Relaxed structures from a DFT study of Mo on Cu's site at the intrinsic stacking fault on (111) in Cu (Fm-3m)

They can include metastable forms and reference structures, such as a clean host or a free molecule. Learned potentials proposed many of the starting structures, and made any amorphous part.

A guest at one site (Cu131Mo), relaxed in r2SCAN:
132
Lattice="7.5852 -4.3793 0 0 8.7586 0 0 0 22.7193" pbc="T T T"
Cu 3.79 -0.728 2.049
Cu 1.264 3.646 2.049
Cu 6.324 3.651 2.049
Cu 5.057 -2.92 2.054
Cu 7.584 -2.919 2.054
Cu 6.322 -0.73 2.054
Cu 2.53 1.46 2.054
Cu 5.057 1.459 2.054
Cu 3.792 3.65 2.054
Cu -0.001 5.839 2.054
Cu 2.529 5.839 2.054
Cu 1.264 8.027 2.054
Cu 6.319 -3.649 4.114
Cu 5.05 -1.456 4.107
Cu 7.584 -1.459 4.114
Cu 1.264 0.73 4.105
Cu 3.794 0.73 4.114
Cu 6.321 0.73 4.119
Cu 2.53 2.921 4.114
Cu 5.063 2.923 4.107
Cu 1.264 5.102 4.107
Cu 3.793 5.109 4.119
Cu 0 7.297 4.114
Cu 2.529 7.297 4.114
Cu 3.787 -2.186 6.182
Cu 6.307 -2.182 6.162
Cu 2.529 -0.001 6.162
Cu 5.051 0.003 6.182
Cu 1.264 2.191 6.162
Cu 3.806 2.198 6.162
Cu 6.326 2.193 6.182
Cu 0 4.373 6.182
Cu 2.528 4.373 6.182
Cu 5.063 4.382 6.182
Cu 7.584 4.379 6.162
Cu 1.264 6.553 6.162
Cu 5.045 -2.908 8.241
Cu 7.565 -2.908 8.202
Cu 6.306 -0.725 8.241
Cu 2.548 1.471 8.202
Cu 5.068 1.471 8.241
Cu 3.808 3.654 8.241
Cu 0.004 5.824 8.241
Cu 2.525 5.824 8.241
Cu 1.264 8.006 8.202
Cu 3.777 -0.721 8.254
Cu 1.264 3.632 8.254
Cu 6.336 3.658 8.254
Cu 5.042 -1.451 10.319
Cu 7.551 -1.435 10.318
Mo 1.264 0.73 10.318
Cu 3.831 0.748 10.318
Cu 6.321 0.73 10.319
Cu 2.563 2.944 10.318
Cu 5.072 2.928 10.319
Cu 7.581 2.877 10.318
Cu 1.264 5.092 10.319
Cu 3.793 5.109 10.319
Cu 6.283 5.127 10.318
Cu 2.532 7.257 10.318
Cu 5.047 -2.911 12.402
Cu 7.566 -2.909 12.435
Cu 3.779 -0.722 12.393
Cu 6.309 -0.725 12.402
Cu 2.547 1.471 12.435
Cu 5.067 1.468 12.402
Cu 1.264 3.634 12.393
Cu 3.805 3.654 12.402
Cu 6.334 3.657 12.393
Cu 0.002 5.826 12.402
Cu 2.526 5.826 12.402
Cu 1.264 8.007 12.435
Cu 5.055 -1.459 14.462
Cu 7.582 -1.452 14.482
Cu 1.264 0.73 14.478
Cu 3.801 0.729 14.482
Cu 6.321 0.73 14.465
Cu 2.532 2.927 14.482
Cu 5.059 2.921 14.462
Cu 7.58 2.913 14.482
Cu 1.264 5.107 14.462
Cu 3.793 5.109 14.465
Cu 6.313 5.108 14.482
Cu 2.533 7.292 14.482
Cu 3.799 -2.192 16.533
Cu 6.322 -2.19 16.534
Cu -0.001 0 16.534
Cu 2.529 0 16.534
Cu 5.062 -0.004 16.533
Cu 1.264 2.19 16.534
Cu 3.792 2.189 16.534
Cu 6.315 2.187 16.533
Cu 0.001 4.386 16.533
Cu 2.527 4.386 16.533
Cu 5.051 4.375 16.533
Cu 1.264 6.57 16.534
Cu 7.584 -2.919 18.593
Cu 3.793 -0.73 18.589
Cu 6.324 -0.73 18.594
Cu 2.529 1.46 18.593
Cu 5.055 1.457 18.594
Cu 7.583 1.463 18.594
Cu 1.264 3.649 18.589
Cu 3.789 3.65 18.594
Cu 6.321 3.649 18.589
Cu 2.53 5.842 18.594
Cu 5.058 5.836 18.594
Cu 1.264 8.028 18.593
Cu 5.057 -1.46 20.649
Cu 1.264 0.73 20.648
Cu 5.056 2.919 20.649
Cu 1.264 5.11 20.649
Cu 2.529 -1.458 20.655
Cu 3.792 0.728 20.655
Cu 6.321 0.73 20.653
Cu 0.002 2.92 20.655
Cu 2.526 2.92 20.655
Cu 7.584 2.921 20.655
Cu 3.793 5.109 20.653
Cu 6.322 5.107 20.655
Cu 3.794 -2.19 22.713
Cu 6.321 -2.19 22.71
Cu 0.002 0.001 22.712
Cu 2.526 0.001 22.712
Cu 5.058 -0.001 22.713
Cu 1.264 2.187 22.712
Cu 3.793 2.19 22.71
Cu 6.32 2.189 22.713
Cu 0 4.381 22.713
Cu 2.528 4.381 22.713
Cu 5.056 4.378 22.713
Cu 1.264 6.569 22.71

A guest at one site (Cu131Mo), relaxed in r2SCAN:
132
Lattice="7.5852 -4.3793 0 0 8.7586 0 0 0 22.7193" pbc="T T T"
Cu 6.315 -0.726 2.043
Cu 2.528 1.46 2.045
Cu 6.327 3.653 2.043
Cu 2.528 5.832 2.043
Cu 5.057 -2.92 2.053
Cu 7.584 -2.919 2.052
Cu 3.793 -0.731 2.052
Cu 5.058 1.46 2.052
Cu 1.263 3.65 2.052
Cu 3.794 3.65 2.052
Cu 0 5.839 2.053
Cu 1.264 8.027 2.052
Cu 6.325 -3.647 4.117
Cu 5.053 -1.458 4.117
Cu 7.572 -1.452 4.1
Cu 1.264 0.73 4.105
Cu 3.793 0.73 4.105
Cu 6.317 0.733 4.117
Cu 2.528 2.92 4.105
Cu 5.069 2.927 4.1
Cu 1.264 5.105 4.117
Cu 3.793 5.105 4.117
Cu 0.004 7.301 4.117
Cu 2.528 7.284 4.1
Cu 2.528 -0.025 6.148
Cu 1.243 2.202 6.148
Cu 3.814 2.202 6.148
Cu 6.311 -2.183 6.178
Cu 0.008 0.004 6.185
Cu 5.049 0.004 6.185
Cu 7.574 0.005 6.178
Cu 6.331 2.196 6.178
Cu 2.528 4.37 6.185
Cu 5.068 4.384 6.178
Cu 1.265 6.557 6.178
Cu 3.792 6.557 6.178
Cu 5.057 -2.92 8.25
Cu 0 5.839 8.25
Cu 7.546 -2.918 8.251
Cu 3.811 -0.765 8.251
Cu 6.32 -0.729 8.251
Mo 2.528 1.46 8.255
Cu 5.096 1.461 8.251
Cu 1.243 3.683 8.251
Cu 3.813 3.683 8.251
Cu 6.322 3.65 8.251
Cu 2.528 5.838 8.251
Cu 1.245 7.994 8.251
Cu 2.528 -1.452 10.324
Cu 5.066 -1.465 10.327
Cu 6.33 0.724 10.327
Cu 0.007 2.915 10.324
Cu 5.05 2.915 10.324
Cu 7.576 2.915 10.327
Cu 1.265 5.12 10.327
Cu 3.792 5.12 10.327
Cu 6.312 5.104 10.327
Cu 1.243 0.718 10.356
Cu 3.814 0.718 10.356
Cu 2.528 2.944 10.356
Cu 5.057 -2.92 12.398
Cu 7.577 -2.917 12.413
Cu 3.795 -0.738 12.413
Cu 6.319 -0.729 12.394
Cu 2.528 1.46 12.403
Cu 5.065 1.462 12.413
Cu 1.258 3.655 12.413
Cu 3.798 3.655 12.413
Cu 6.323 3.65 12.394
Cu 0 5.839 12.398
Cu 2.528 5.837 12.394
Cu 1.262 8.021 12.413
Cu 5.061 -1.462 14.47
Cu 7.582 -1.458 14.468
Cu 1.265 0.73 14.466
Cu 3.792 0.73 14.466
Cu 6.325 0.728 14.47
Cu 2.528 2.919 14.466
Cu 5.06 2.921 14.468
Cu 7.581 2.917 14.47
Cu 1.264 5.114 14.47
Cu 3.793 5.114 14.47
Cu 6.317 5.107 14.47
Cu 2.528 7.296 14.468
Cu 3.794 -2.187 16.531
Cu 6.322 -2.192 16.531
Cu 0 0 16.524
Cu 2.528 -0.001 16.526
Cu 5.056 0 16.524
Cu 1.264 2.19 16.526
Cu 3.793 2.19 16.526
Cu 6.319 2.187 16.531
Cu 0.003 4.379 16.531
Cu 2.528 4.379 16.524
Cu 5.054 4.379 16.531
Cu 1.263 6.571 16.531
Cu 5.057 -2.92 18.59
Cu 1.264 -0.728 18.59
Cu 3.793 -0.728 18.59
Cu 6.32 -0.729 18.586
Cu 0.001 1.458 18.59
Cu 2.528 1.46 18.582
Cu 5.056 1.458 18.59
Cu 1.266 3.649 18.59
Cu 3.791 3.649 18.59
Cu 6.322 3.65 18.586
Cu 0 5.839 18.59
Cu 2.528 5.838 18.586
Cu 2.528 -1.46 20.646
Cu 5.058 -1.46 20.649
Cu 1.267 0.732 20.648
Cu 3.79 0.732 20.648
Cu 6.321 0.729 20.649
Cu 0 2.92 20.646
Cu 2.528 2.916 20.648
Cu 5.057 2.92 20.646
Cu 7.584 2.92 20.649
Cu 1.265 5.11 20.649
Cu 3.792 5.11 20.649
Cu 6.32 5.108 20.649
Cu 3.793 -2.189 22.709
Cu 6.322 -2.191 22.709
Cu 0.003 0.002 22.705
Cu 2.528 -0.001 22.71
Cu 5.054 0.002 22.705
Cu 1.263 2.19 22.71
Cu 3.794 2.19 22.71
Cu 6.32 2.189 22.709
Cu 0.001 4.379 22.709
Cu 2.528 4.376 22.705
Cu 5.056 4.379 22.709
Cu 1.264 6.57 22.709

A guest at one site (Cu131Mo), relaxed in r2SCAN:
132
Lattice="7.5852 -4.3793 0 0 8.7586 0 0 0 22.7193" pbc="T T T"
Cu 5.044 -2.912 2.036
Cu 1.265 -0.73 2.04
Cu 0 1.46 2.04
Cu 2.541 1.467 2.036
Cu 6.32 3.649 2.04
Cu 0 5.824 2.036
Cu 3.789 -0.727 2.053
Cu 6.32 -0.735 2.053
Cu 5.061 1.462 2.053
Cu 1.265 3.645 2.053
Cu 3.796 3.652 2.053
Cu 2.524 5.841 2.053
Cu 6.299 -3.637 4.083
Cu 2.521 -1.455 4.121
Cu 5.045 -1.454 4.114
Cu 1.286 0.742 4.083
Cu 3.803 0.737 4.114
Cu 6.322 0.717 4.114
Cu 0 2.911 4.121
Cu 2.54 2.925 4.114
Cu 5.065 2.924 4.121
Cu 1.263 5.097 4.114
Cu 3.782 5.116 4.114
Cu 0 7.274 4.083
Cu 3.792 -2.189 6.188
Cu 6.3 -2.155 6.188
Mo 0 0 6.187
Cu 2.568 0.001 6.188
Cu 5.057 0 6.188
Cu 1.285 2.224 6.188
Cu 3.794 2.19 6.188
Cu 6.302 2.155 6.188
Cu 0 4.378 6.188
Cu 2.528 4.379 6.188
Cu 5.017 4.38 6.188
Cu 1.284 6.534 6.188
Cu 5.064 -2.924 8.254
Cu 1.286 -0.742 8.29
Cu 3.803 -0.737 8.26
Cu 6.322 -0.718 8.26
Cu 0 1.484 8.29
Cu 2.521 1.456 8.254
Cu 5.046 1.455 8.26
Cu 3.783 3.643 8.26
Cu 6.3 3.637 8.29
Cu 1.263 3.661 8.26
Cu 0 5.847 8.254
Cu 2.539 5.834 8.26
Cu 6.321 -3.649 10.336
Cu 2.54 -1.467 10.341
Cu 5.061 -1.461 10.325
Cu 1.264 0.73 10.336
Cu 3.789 0.727 10.325
Cu 6.32 0.734 10.325
Cu 0 2.933 10.341
Cu 2.524 2.918 10.325
Cu 5.045 2.913 10.341
Cu 1.265 5.113 10.325
Cu 3.796 5.106 10.325
Cu 0 7.299 10.336
Cu 5.054 -2.918 12.401
Cu 1.265 -0.73 12.4
Cu 3.797 -0.73 12.402
Cu 6.319 -0.726 12.402
Cu 0 1.46 12.4
Cu 2.531 1.462 12.401
Cu 5.055 1.456 12.402
Cu 3.788 3.65 12.402
Cu 6.321 3.649 12.4
Cu 1.267 3.653 12.402
Cu 0 5.836 12.401
Cu 2.53 5.835 12.402
Cu 6.32 -3.649 14.463
Cu 2.528 -1.46 14.461
Cu 5.059 -1.46 14.468
Cu 1.265 0.731 14.463
Cu 3.791 0.728 14.468
Cu 6.32 0.732 14.468
Cu 0 2.919 14.461
Cu 2.526 2.92 14.468
Cu 5.057 2.92 14.461
Cu 1.266 5.111 14.468
Cu 3.794 5.107 14.468
Cu 0 7.297 14.463
Cu 3.792 -2.189 16.522
Cu 6.323 -2.19 16.526
Cu 0 0 16.519
Cu 2.527 -0.001 16.526
Cu 5.057 0 16.526
Cu 1.262 2.189 16.526
Cu 3.793 2.19 16.522
Cu 6.32 2.191 16.526
Cu 0 4.379 16.522
Cu 2.528 4.379 16.526
Cu 5.058 4.378 16.526
Cu 1.265 6.571 16.526
Cu 5.057 -2.92 18.582
Cu 1.261 -0.728 18.584
Cu 3.793 -0.731 18.585
Cu 6.321 -0.729 18.585
Cu 0 1.457 18.584
Cu 2.528 1.46 18.582
Cu 5.056 1.46 18.585
Cu 3.792 3.648 18.585
Cu 1.264 3.65 18.585
Cu 6.324 3.651 18.584
Cu 0 5.839 18.582
Cu 2.529 5.839 18.585
Cu 6.32 -3.649 20.646
Cu 2.525 -1.458 20.641
Cu 5.058 -1.46 20.645
Cu 1.265 0.73 20.646
Cu 3.792 0.729 20.645
Cu 6.32 0.731 20.645
Cu 0 2.916 20.641
Cu 2.527 2.919 20.645
Cu 5.06 2.921 20.641
Cu 1.265 5.11 20.645
Cu 3.793 5.108 20.645
Cu 0 7.298 20.646
Cu 3.787 -2.186 22.698
Cu 6.32 -2.189 22.707
Cu 0 0 22.7
Cu 2.529 0.001 22.707
Cu 5.057 0 22.708
Cu 1.265 2.19 22.707
Cu 3.798 2.193 22.698
Cu 6.321 2.188 22.707
Cu 0 4.372 22.698
Cu 2.528 4.379 22.708
Cu 5.056 4.38 22.707
Cu 1.264 6.568 22.707

A guest at one site (Cu131Mo), relaxed in r2SCAN:
132
Lattice="7.5852 -4.3793 0 0 8.7586 0 0 0 22.7193" pbc="T T T"
Cu 5.057 -2.92 2.059
Cu 7.545 -2.919 2.059
Cu 3.812 -0.764 2.059
Cu 6.321 -0.73 2.059
Mo 2.528 1.46 2.059
Cu 5.097 1.46 2.059
Cu 6.321 3.649 2.059
Cu 1.244 3.684 2.059
Cu 3.813 3.684 2.059
Cu 0 5.839 2.059
Cu 2.528 5.839 2.059
Cu 1.244 7.994 2.059
Cu 2.528 -1.451 4.126
Cu 5.068 -1.465 4.133
Cu 6.331 0.723 4.133
Cu 0.007 2.915 4.126
Cu 5.049 2.915 4.126
Cu 7.574 2.914 4.133
Cu 1.265 5.122 4.133
Cu 3.792 5.122 4.133
Cu 6.311 5.102 4.133
Cu 1.243 0.717 4.163
Cu 3.814 0.717 4.163
Cu 2.528 2.944 4.163
Cu 3.793 -2.185 6.194
Cu 6.325 -2.193 6.194
Cu 2.528 -0.001 6.206
Cu 5.069 -0.007 6.21
Cu 1.264 2.19 6.206
Cu 3.793 2.19 6.206
Cu 6.317 2.187 6.194
Cu 0.004 4.377 6.194
Cu 2.528 4.394 6.21
Cu 5.052 4.377 6.194
Cu 7.572 4.372 6.21
Cu 1.264 6.574 6.194
Cu 5.057 -2.92 8.256
Cu 7.584 -2.92 8.258
Cu 3.793 -0.73 8.258
Cu 6.327 -0.733 8.266
Cu 2.528 1.46 8.265
Cu 5.058 1.459 8.258
Cu 6.315 3.646 8.266
Cu 1.264 3.65 8.258
Cu 3.793 3.65 8.258
Cu 0 5.839 8.256
Cu 2.528 5.846 8.266
Cu 1.263 8.028 8.258
Cu 6.322 -3.648 10.323
Cu 2.528 -1.456 10.328
Cu 5.055 -1.46 10.323
Cu 1.263 0.729 10.322
Cu 3.794 0.729 10.322
Cu 6.32 0.731 10.323
Cu 0.003 2.918 10.328
Cu 2.528 2.921 10.322
Cu 5.054 2.918 10.328
Cu 1.263 5.108 10.323
Cu 3.793 5.108 10.323
Cu 0.001 7.299 10.323
Cu 5.057 -2.92 12.393
Cu 1.263 -0.729 12.396
Cu 3.794 -0.729 12.396
Cu 6.321 -0.73 12.391
Cu 0.001 1.458 12.396
Cu 2.528 1.46 12.389
Cu 5.056 1.458 12.396
Cu 1.266 3.65 12.396
Cu 3.791 3.65 12.396
Cu 6.321 3.649 12.391
Cu 0 5.839 12.393
Cu 2.528 5.839 12.391
Cu 2.528 -1.459 14.456
Cu 5.058 -1.46 14.458
Cu 1.267 0.731 14.458
Cu 3.79 0.731 14.458
Cu 6.322 0.729 14.458
Cu 0 2.919 14.456
Cu 2.528 2.916 14.458
Cu 5.056 2.919 14.456
Cu 7.584 2.919 14.458
Cu 1.265 5.111 14.458
Cu 3.792 5.111 14.458
Cu 6.32 5.108 14.458
Cu 3.793 -2.188 16.517
Cu 6.322 -2.191 16.517
Cu 0.003 0.002 16.513
Cu 2.528 -0.001 16.519
Cu 5.054 0.002 16.513
Cu 1.263 2.19 16.519
Cu 3.794 2.19 16.519
Cu 6.32 2.188 16.517
Cu 0.001 4.379 16.517
Cu 2.528 4.376 16.513
Cu 5.055 4.379 16.517
Cu 1.264 6.57 16.517
Cu 5.057 -2.92 18.58
Cu 7.584 -2.919 18.579
Cu 3.793 -0.731 18.579
Cu 6.315 -0.727 18.57
Cu 2.528 1.46 18.572
Cu 5.058 1.46 18.579
Cu 1.263 3.65 18.579
Cu 3.793 3.65 18.579
Cu 6.327 3.653 18.57
Cu 0 5.839 18.58
Cu 2.528 5.833 18.57
Cu 1.264 8.028 18.579
Cu 6.325 -3.647 20.644
Cu 5.052 -1.458 20.644
Cu 7.572 -1.452 20.627
Cu 1.264 0.73 20.632
Cu 3.793 0.73 20.632
Cu 6.317 0.733 20.644
Cu 2.528 2.92 20.632
Cu 5.069 2.927 20.627
Cu 1.264 5.104 20.644
Cu 3.793 5.104 20.644
Cu 0.004 7.301 20.644
Cu 2.528 7.284 20.627
Cu 6.311 -2.183 22.705
Cu 0.008 0.004 22.712
Cu 2.528 -0.025 22.675
Cu 5.049 0.004 22.712
Cu 7.574 0.005 22.705
Cu 1.242 2.202 22.675
Cu 3.814 2.202 22.675
Cu 6.331 2.197 22.705
Cu 2.528 4.37 22.712
Cu 5.068 4.385 22.705
Cu 1.265 6.556 22.705
Cu 3.792 6.556 22.705

A guest at one site (Cu131Mo), relaxed in r2SCAN:
132
Lattice="7.5852 -4.3793 0 0 8.7586 0 0 0 22.7193" pbc="T T T"
Cu 5.064 -2.924 2.062
Cu 1.286 -0.742 2.099
Cu 3.803 -0.737 2.069
Cu 6.322 -0.717 2.069
Cu 0 1.485 2.099
Cu 2.521 1.455 2.062
Cu 5.045 1.454 2.069
Cu 3.782 3.642 2.069
Cu 6.299 3.637 2.099
Cu 1.263 3.662 2.069
Cu 0 5.848 2.062
Cu 2.54 5.834 2.069
Cu 6.32 -3.649 4.142
Cu 2.541 -1.467 4.147
Cu 5.061 -1.462 4.13
Cu 1.265 0.73 4.142
Cu 3.789 0.727 4.13
Cu 6.32 0.735 4.13
Cu 0 2.934 4.147
Cu 2.524 2.918 4.13
Cu 5.044 2.912 4.147
Cu 1.265 5.114 4.13
Cu 3.796 5.106 4.13
Cu 0 7.298 4.142
Cu 3.798 -2.193 6.203
Cu 6.321 -2.189 6.194
Cu 0 0 6.202
Cu 2.529 0 6.194
Cu 5.057 0 6.193
Cu 1.264 2.191 6.194
Cu 3.787 2.186 6.203
Cu 6.32 2.189 6.194
Cu 0 4.386 6.203
Cu 2.528 4.379 6.193
Cu 5.056 4.379 6.194
Cu 1.265 6.568 6.194
Cu 5.06 -2.921 8.259
Cu 1.265 -0.73 8.255
Cu 3.792 -0.729 8.255
Cu 6.32 -0.731 8.255
Cu 0 1.461 8.255
Cu 2.526 1.458 8.259
Cu 5.058 1.46 8.255
Cu 1.265 3.648 8.255
Cu 6.32 3.649 8.255
Cu 3.793 3.651 8.255
Cu 0 5.842 8.259
Cu 2.527 5.839 8.255
Cu 6.323 -3.651 10.32
Cu 2.528 -1.46 10.322
Cu 5.056 -1.459 10.319
Cu 1.262 0.729 10.32
Cu 3.793 0.73 10.319
Cu 6.321 0.729 10.319
Cu 0 2.919 10.322
Cu 2.529 2.92 10.319
Cu 5.057 2.92 10.322
Cu 1.264 5.108 10.319
Cu 3.792 5.11 10.319
Cu 0 7.301 10.32
Cu 5.057 -2.92 12.388
Cu 1.262 -0.729 12.39
Cu 3.793 -0.73 12.39
Cu 6.321 -0.729 12.39
Cu 0 1.457 12.39
Cu 2.528 1.46 12.388
Cu 5.056 1.459 12.39
Cu 3.792 3.649 12.39
Cu 1.264 3.65 12.39
Cu 6.323 3.651 12.39
Cu 0 5.839 12.388
Cu 2.529 5.839 12.39
Cu 6.32 -3.649 14.455
Cu 2.526 -1.458 14.45
Cu 5.058 -1.46 14.454
Cu 1.265 0.73 14.455
Cu 3.792 0.729 14.454
Cu 6.32 0.731 14.454
Cu 0 2.916 14.45
Cu 2.527 2.919 14.454
Cu 5.06 2.921 14.45
Cu 1.265 5.11 14.454
Cu 3.793 5.108 14.454
Cu 0 7.298 14.455
Cu 3.787 -2.186 16.506
Cu 6.32 -2.189 16.515
Cu 0 0 16.508
Cu 2.529 0 16.515
Cu 5.057 0 16.517
Cu 1.265 2.19 16.515
Cu 3.798 2.193 16.506
Cu 6.321 2.189 16.515
Cu 0 4.373 16.506
Cu 2.528 4.379 16.517
Cu 5.056 4.38 16.515
Cu 1.264 6.568 16.515
Cu 5.044 -2.912 18.563
Cu 1.265 -0.73 18.568
Cu 3.789 -0.727 18.58
Cu 6.32 -0.735 18.58
Cu 0 1.46 18.568
Cu 2.541 1.467 18.563
Cu 5.061 1.462 18.58
Cu 1.265 3.645 18.58
Cu 6.32 3.649 18.568
Cu 3.796 3.652 18.58
Cu 0 5.824 18.563
Cu 2.524 5.841 18.58
Cu 6.299 -3.637 20.611
Cu 2.521 -1.455 20.647
Cu 5.045 -1.454 20.641
Cu 1.286 0.742 20.611
Cu 3.803 0.737 20.641
Cu 6.322 0.717 20.641
Cu 0 2.911 20.647
Cu 2.54 2.925 20.641
Cu 5.064 2.924 20.647
Cu 1.263 5.097 20.641
Cu 3.782 5.116 20.641
Cu 0 7.274 20.611
Cu 3.793 -2.19 22.714
Cu 6.301 -2.155 22.714
Mo 0 0 22.714
Cu 2.568 0 22.714
Cu 5.057 0 22.714
Cu 1.284 2.224 22.714
Cu 3.793 2.19 22.714
Cu 6.301 2.155 22.714
Cu 0 4.379 22.714
Cu 2.528 4.379 22.714
Cu 5.017 4.379 22.714
Cu 1.284 6.534 22.714
